Relaxed structures: amorphous Ge38Si19Se43

A learned potential made each cell by melting and quenching, and set its density. DFT then relaxed only the atoms.

A cell of the glass (Ge30Se34Si15), relaxed in r2SCAN-D3:
79
Lattice="12.8921 0 0 0 12.8921 0 0 0 12.8921" pbc="T T T"
Se 10.572 4.907 0.048
Si 5.397 6.295 0.036
Se 3.049 11.011 0.137
Si 1.542 9.258 0.246
Ge 11.259 12.6 0.215
Si 5.903 4.016 0.364
Ge 8.342 10.647 0.758
Ge 11.038 7.159 1.062
Ge 11.433 2.816 1.234
Ge 2.528 4.844 1.271
Se 7.795 3.231 1.396
Se 3.346 1.139 1.488
Ge 4.248 3.323 1.929
Si 9.119 4.952 1.885
Se 8.729 7.168 2.002
Se 5.383 7.429 2.037
Se 10.423 10.228 2.085
Ge 0.395 4.202 2.216
Ge 1.583 8.257 2.409
Se 7.062 0.487 2.463
Si 3.297 6.629 2.667
Ge 6.714 11.023 2.729
Se 0.672 11.91 2.813
Ge 11.078 12.648 2.762
Ge 12.62 6.646 2.857
Si 2.054 0.861 3.37
Se 10.191 4.181 3.811
Ge 4.379 10.622 3.945
Se 0.958 2.724 4.116
Ge 4.718 3.891 4.295
Ge 1.497 9.883 4.299
Si 7.301 1.206 4.6
Se 6.787 5.039 4.713
Ge 12.123 8.302 4.673
Se 3.287 5.773 4.809
Si 8.3 3.343 4.927
Si 7.749 10.527 4.866
Si 3.614 12.83 4.876
Ge 9.711 8.976 5.405
Ge 5.1 1.73 5.456
Se 5.813 9.728 5.754
Se 8.533 12.57 5.764
Se 0.043 6.839 6.442
Se 2.6 12.143 6.854
Ge 1.755 8.471 7.042
Se 10.99 10.388 7.047
Se 8.933 3.467 7.15
Ge 11.678 3.027 7.161
Se 8.829 7.477 7.167
Se 1.745 2.722 7.626
Se 5.321 1.855 7.831
Si 3.187 1.05 8.103
Se 4.167 7.392 8.12
Si 9.88 9.007 8.427
Se 11.285 0.867 8.523
Ge 8.635 1.284 8.548
Ge 5.949 5.675 8.919
Se 11.968 4.315 9.332
Ge 0.881 8.459 9.439
Se 4.484 10.657 9.564
Se 8.591 10.351 9.714
Se 11.382 7.666 9.771
Ge 1.747 3.249 10.055
Ge 4.13 4.35 10.15
Se 0.55 10.848 10.138
Si 11.111 2.398 10.22
Si 4.373 8.441 10.172
Se 3.056 0.748 10.43
Se 8.951 2.672 10.667
Si 2.762 11.401 10.802
Ge 6.394 7.3 11.007
Se 5.589 2.773 11.407
Ge 2.324 7.852 11.358
Ge 8.228 8.974 11.679
Ge 10.694 8.583 11.932
Se 12.471 1.635 11.976
Ge 3.237 5.711 12.024
Ge 12.327 10.382 12.442
Se 8.942 12.653 12.451

A cell of the glass (Ge30Se34Si15), relaxed in r2SCAN-D3:
79
Lattice="12.8921 0 0 0 12.8921 0 0 0 12.8921" pbc="T T T"
Se 8.37 12.745 0.135
Se 5.476 6.715 0.211
Ge 1.896 1.06 0.353
Si 1.256 4.699 0.361
Si 6.226 4.553 0.454
Se 6.307 10.044 0.522
Si 9.808 6.098 1.326
Ge 12.445 3.329 1.371
Se 4.784 3.19 1.538
Se 1.984 6.412 1.67
Si 8.001 4.709 1.909
Si 11.64 8.846 1.976
Se 8.875 2.612 2.061
Se 0.596 1.392 2.337
Se 9.387 8.188 2.345
Si 6.223 10.754 2.687
Ge 11.303 4.929 2.827
Ge 12.842 6.888 2.799
Se 4.327 12.071 3.032
Se 12.139 10.584 3.328
Se 8.202 11.621 3.39
Se 7.666 5.314 4.08
Se 5.847 9.087 4.315
Se 6.824 1.696 4.506
Si 9.774 4.331 4.697
Ge 9.36 7.837 4.921
Ge 0.539 7.618 5.02
Ge 4.084 10.724 5.016
Se 10.582 0.764 5.14
Se 0.94 3.262 5.229
Ge 11.491 9.125 5.225
Ge 8.181 9.984 5.15
Si 8.876 2.23 5.486
Se 4.161 4.806 5.837
Ge 2.092 9.352 5.822
Se 1.158 12.845 5.909
Ge 5.115 1.344 6.15
Ge 0.331 5.435 6.285
Ge 2.982 2.753 6.649
Se 10.803 5.217 6.576
Ge 12.329 1.622 6.731
Se 4.772 11.904 6.925
Se 3.479 7.953 7.211
Si 0.875 10.965 7.166
Se 11.583 10.326 7.276
Se 8.094 10.475 7.452
Si 5.418 4.796 7.739
Ge 6.393 8.649 7.68
Se 8.544 2.435 7.759
Se 7.437 6.014 7.769
Si 6.27 2.569 7.903
Se 0.551 5.866 8.817
Si 2.428 7.186 9.062
Ge 1.721 1.717 9.371
Si 1.245 10.926 9.52
Se 10.327 12.773 9.637
Ge 4.145 5.511 9.679
Se 5.906 8.967 10.11
Se 2.977 12.426 10.101
Ge 5.839 2.136 10.178
Ge 7.836 5.773 10.206
Se 6.301 12.546 10.19
Se 9.636 7.349 10.251
Ge 3.572 3.174 10.464
Se 1.82 8.881 10.528
Se 11.198 4.065 10.673
Si 5.791 6.819 10.828
Ge 8.662 11.422 10.753
Ge 12.201 11.789 10.867
Ge 0.038 5.645 11.346
Ge 0.232 1.057 11.447
Ge 7.416 3.573 11.433
Ge 10.974 6.938 12.186
Si 11.431 2.472 12.262
Ge 9.078 2.11 12.612
Se 11.716 9.278 12.644
Ge 5.852 12.344 12.631
Ge 3.202 11.893 12.743
Ge 3.032 3.172 12.806

A cell of the glass (Ge30Se34Si15), relaxed in r2SCAN-D3:
79
Lattice="12.8921 0 0 0 12.8921 0 0 0 12.8921" pbc="T T T"
Si 2.335 5.528 0.095
Ge 5.67 12.826 0.08
Se 7.896 4.939 0.22
Se 12.175 10.438 0.239
Si 9.901 6.001 0.324
Se 9.174 8.171 0.367
Ge 9.587 12.428 0.642
Si 12.571 5.312 0.717
Ge 4.6 5.097 0.781
Se 1.2 3.657 0.887
Se 0.983 7.179 0.899
Ge 4.584 9.887 1.01
Ge 3.469 0.299 1.275
Se 7.53 1.235 1.285
Se 5.52 7.316 1.473
Se 10.891 5.229 2.211
Ge 12.605 11.156 2.445
Se 6.229 10.741 2.6
Se 11.027 0.209 2.824
Se 2.882 9.37 2.888
Ge 2.124 11.679 2.941
Se 4.797 4.014 3.15
Ge 3.692 1.823 3.325
Si 7.535 0.878 3.578
Se 9.219 9.92 3.634
Si 9.239 12.167 4.036
Se 8.687 2.761 4.074
Ge 11.575 9.699 4.193
Ge 5.128 9.383 4.34
Se 12.618 7.521 4.385
Se 1.763 2.408 4.704
Ge 5.422 0.815 4.825
Se 2.814 6.239 5.42
Ge 2.383 11.744 5.417
Se 6.517 6.359 5.487
Ge 4.739 4.757 5.608
Se 9.837 5.516 5.556
Ge 4.785 11.483 5.778
Si 11.619 6.709 6.345
Se 9.216 12.633 6.298
Si 1.722 0.89 6.434
Ge 9.566 2.422 6.368
Si 11.94 10.182 6.481
Ge 1.419 9.813 6.624
Ge 5.225 2.509 6.707
Si 8.21 6.198 7.013
Si 2.639 7.724 7.189
Se 12.485 1.292 7.285
Si 11.275 12.219 7.401
Se 12.836 5.239 7.556
Se 8.646 8.381 7.683
Si 10.982 8.47 7.743
Ge 7.441 2.678 7.767
Se 4.743 8.527 7.813
Ge 3.498 1.308 8.042
Ge 4.611 11.993 8.234
Se 7.873 4.853 8.828
Ge 1.028 6.968 8.889
Se 0.982 10.712 8.901
Se 6.783 11.927 9.178
Se 10.262 11.868 9.417
Se 4.257 5.384 9.487
Ge 7.254 1.308 9.86
Si 4.702 7.652 9.911
Ge 12.337 8.712 9.861
Ge 9.879 1.433 9.971
Se 1.324 3.196 10.18
Ge 3.112 11.074 10.178
Si 3.133 1.757 10.35
Ge 2.068 5.422 10.548
Se 6.829 7.98 10.728
Se 3.075 8.675 11.1
Ge 5.368 1.955 11.39
Ge 12.523 12.253 11.413
Ge 5.727 4.425 11.481
Se 11.401 5.408 11.609
Ge 2.184 0.029 11.816
Se 10.922 1.251 12.303
Si 7.191 7.122 12.816

A cell of the glass (Ge30Se34Si15), relaxed in r2SCAN-D3:
79
Lattice="12.8921 0 0 0 12.8921 0 0 0 12.8921" pbc="T T T"
Ge 6.759 8.942 0.287
Se 9.933 0.383 0.426
Ge 1.081 9.635 0.621
Se 1.673 3.155 0.905
Ge 4.173 3.319 1.125
Ge 4.814 0.851 1.195
Se 7.479 3.124 1.242
Se 2.948 12.195 1.174
Se 11.357 3.981 1.338
Ge 8.053 6.977 1.252
Si 2.986 8.238 1.378
Ge 10.457 7.488 1.795
Ge 11.728 1.542 2.024
Se 2.006 6.337 2.162
Se 9.74 9.809 2.163
Ge 9.218 4.472 2.702
Ge 7.133 9.595 2.931
Se 4.09 9.42 3.025
Se 0.456 9.942 2.997
Si 5.753 1.3 3.412
Se 7.15 7.179 3.443
Se 4.649 3.28 3.614
Se 8.171 0.834 3.679
Ge 1.017 7.755 3.9
Ge 10.071 2.434 4.02
Si 11.602 6.924 4.084
Ge 10.902 10.491 4.259
Ge 3.218 8.299 4.991
Se 0.969 3.865 5.105
Se 5.278 0.118 5.336
Se 10.53 8.348 5.465
Si 12.032 5.175 5.663
Se 4.233 6.239 5.671
Se 8.209 10.75 5.716
Ge 7.749 0.214 6.134
Ge 10.545 3.401 6.428
Se 3.668 10.052 6.483
Ge 4.991 2.275 6.678
Se 2.635 1.303 7.185
Se 7.039 7.913 7.176
Se 0.656 8.613 7.18
Se 8.462 4.249 7.263
Ge 1.17 3.22 7.445
Si 12.726 6.507 7.517
Se 12.177 0.061 7.82
Ge 8.402 9.709 7.92
Ge 3.712 6.709 7.956
Si 11.98 2.299 8.182
Ge 1.718 5.374 8.486
Ge 2.775 9.008 8.519
Se 5.79 0.866 8.631
Ge 10.734 9.392 8.999
Ge 10.179 12.154 8.987
Si 9.071 5.573 9.053
Si 11.049 6.866 9.082
Si 7.26 7.029 9.231
Si 3.668 0.896 9.277
Se 5.445 5.579 9.354
Se 7.03 10.657 9.725
Se 3.002 11.868 10.199
Se 8.148 2.256 10.533
Se 3.431 2.782 10.545
Ge 12.175 2.508 10.671
Se 1.468 5.77 10.854
Si 7.623 8.822 10.915
Ge 11.116 0.318 11.109
Si 12.115 6.265 11.116
Ge 8.9 4.433 11.15
Se 9.942 9.372 11.434
Si 1.499 2.284 11.702
Si 11.138 4.287 11.896
Ge 4.665 5.338 12.081
Se 12.688 11.616 12.063
Ge 1.823 12.836 12.051
Se 4.551 7.915 12.539
Si 8.001 1.431 12.628
Ge 11.879 8.071 12.719
Se 6.426 12.692 12.657
Ge 7.159 5.139 12.753

A cell of the glass (Ge30Se34Si15), relaxed in r2SCAN-D3:
79
Lattice="12.8921 0 0 0 12.8921 0 0 0 12.8921" pbc="T T T"
Si 5.676 1.346 0.024
Se 12.45 11.984 0.059
Se 3.58 0.526 0.26
Si 11.88 1.279 0.685
Se 2.027 8.918 1.092
Se 11.644 6.025 1.333
Se 6.142 3.074 1.432
Se 9.775 1.19 1.627
Se 8.581 8.203 1.595
Ge 4.43 8.664 1.843
Ge 9.434 10.422 1.877
Se 4.469 6.172 1.992
Ge 2.104 3.549 2.099
Se 0.453 1.636 2.326
Si 0.218 5.042 2.855
Ge 10.444 7.405 2.851
Se 11.554 9.753 3.081
Se 8.302 4.689 3.901
Se 0.945 6.98 3.907
Se 5.723 1.081 4.03
Ge 8.491 11.427 4.062
Ge 11.81 4.199 4.815
Ge 9.53 2.885 4.866
Ge 10.091 6.002 4.885
Ge 7.942 0.78 5.049
Se 3.252 9.434 4.955
Si 10.518 10.65 5.013
Se 2.98 4.081 5.169
Ge 5.168 5.694 5.207
Se 7.07 7.879 5.356
Se 11.579 12.651 5.551
Se 2.192 0.676 5.746
Ge 7.065 10.266 5.67
Si 1.765 6.017 5.824
Si 4.495 0.422 5.864
Ge 4.766 10.883 6.101
Ge 3.647 7.45 6.334
Ge 8.869 7.082 6.759
Ge 10.376 9.121 6.906
Ge 0.315 4.5 6.967
Se 12.496 8.084 7.061
Ge 2.18 2.796 7.218
Ge 5.819 4.421 7.327
Se 9.652 3.584 7.352
Si 7.503 0.599 7.496
Ge 5.433 1.841 7.587
Ge 1.5 11.708 7.651
Si 7.767 11.175 7.832
Si 11.166 12.888 7.836
Si 8.045 5.099 8.23
Si 4.537 10.279 8.406
Ge 10.047 10.888 8.526
Ge 9.42 1.475 8.598
Se 3.478 8.272 8.619
Se 0.193 0.579 8.855
Se 4.157 4.877 9.07
Se 12.692 5.252 9.274
Si 12.151 7.476 9.257
Se 3.39 12.029 9.31
Ge 3.761 2.464 9.354
Se 6.588 10.101 9.446
Se 10.091 7.61 10.298
Se 0.165 9.296 10.422
Ge 9.212 4.883 10.531
Ge 10.731 9.915 10.663
Ge 9.374 2.302 11.02
Se 6.093 2.474 10.954
Ge 2.127 1.754 11.443
Ge 2.789 7.751 11.739
Se 11.742 2.624 11.754
Se 7.599 5.85 12.102
Se 4.823 9.234 12.144
Ge 2.795 10.717 12.288
Si 5.986 4.325 12.381
Si 8.991 0.388 12.494
Se 2.034 4.063 12.456
Ge 3.967 5.605 12.584
Si 10.315 11.318 12.601
Se 6.948 12.334 12.857

A cell of the glass (Ge30Se34Si15), relaxed in r2SCAN-D3:
79
Lattice="12.8921 0 0 0 12.8921 0 0 0 12.8921" pbc="T T T"
Si 2.561 4.381 0.003
Si 11.604 0.48 0.313
Ge 8.12 9.692 0.365
Se 10.416 6.446 0.489
Si 8.457 5.344 0.62
Ge 11.142 2.915 0.739
Se 4.742 4.288 0.74
Se 1.411 6.248 0.717
Se 7.546 11.968 0.787
Se 8.71 3.077 0.972
Se 1.775 2.654 1.326
Ge 2.764 9.439 1.409
Se 5.084 9.793 1.699
Se 1.959 11.711 1.658
Se 5.135 0.871 2.216
Si 3.908 2.79 2.262
Se 7.151 6.211 2.309
Se 11.131 12.438 2.369
Se 9.309 9.546 2.487
Se 11.647 3.32 3.108
Ge 8.571 7.659 3.568
Si 10.735 1.336 3.736
Ge 1.834 8.617 3.698
Se 12.422 8.697 3.657
Se 8.458 1.3 3.878
Ge 1.277 1.24 4.116
Si 3.958 3.418 4.544
Ge 5.215 12.781 4.521
Se 4.641 5.585 4.857
Ge 7.398 11.277 5.074
Se 2.861 12.279 5.112
Se 5.953 9.21 5.23
Ge 7.673 2.981 5.479
Se 1.921 3.198 5.55
Se 11.993 0.695 5.592
Si 5.459 2.014 5.645
Si 6.737 5.287 5.754
Se 2.696 8.203 5.825
Ge 7.537 7.599 5.856
Si 11.757 8.402 5.861
Se 11.038 6.205 6.004
Ge 10.169 10.159 6.452
Ge 11.883 3.043 6.613
Si 9.424 2.777 7.033
Si 0.832 8.462 7.153
Ge 2.514 0.25 7.489
Ge 7.555 11.969 7.629
Se 4.504 2.064 7.742
Ge 8.817 8.524 7.761
Se 6.519 5.052 8.045
Se 1.047 10.571 7.978
Si 10.125 6.542 8.105
Ge 9.069 0.834 8.34
Ge 8.845 4.579 8.441
Ge 11.629 10.821 8.422
Se 3.997 11.489 8.61
Ge 5.688 0.184 8.731
Se 1.1 6.884 8.818
Se 12.271 2.136 9.079
Si 11.123 0.137 9.296
Ge 7.817 10.151 9.411
Ge 11.793 6.833 9.861
Ge 11.432 9.259 10.425
Si 8.417 1.473 10.576
Se 2.284 3.841 10.705
Ge 8.999 3.872 10.752
Se 5.778 9.742 10.752
Se 6.151 1.183 10.923
Se 1.837 12.775 10.951
Ge 0.674 2.049 11.305
Ge 9.445 10.354 11.288
Se 7.335 5.455 11.535
Ge 10.05 12.79 11.47
Ge 11.204 4.844 11.723
Ge 2.147 8.175 12.157
Se 12.84 9.673 12.394
Ge 5.332 11.749 12.623
Si 0.658 11.965 12.684
Ge 6.097 8.201 12.826
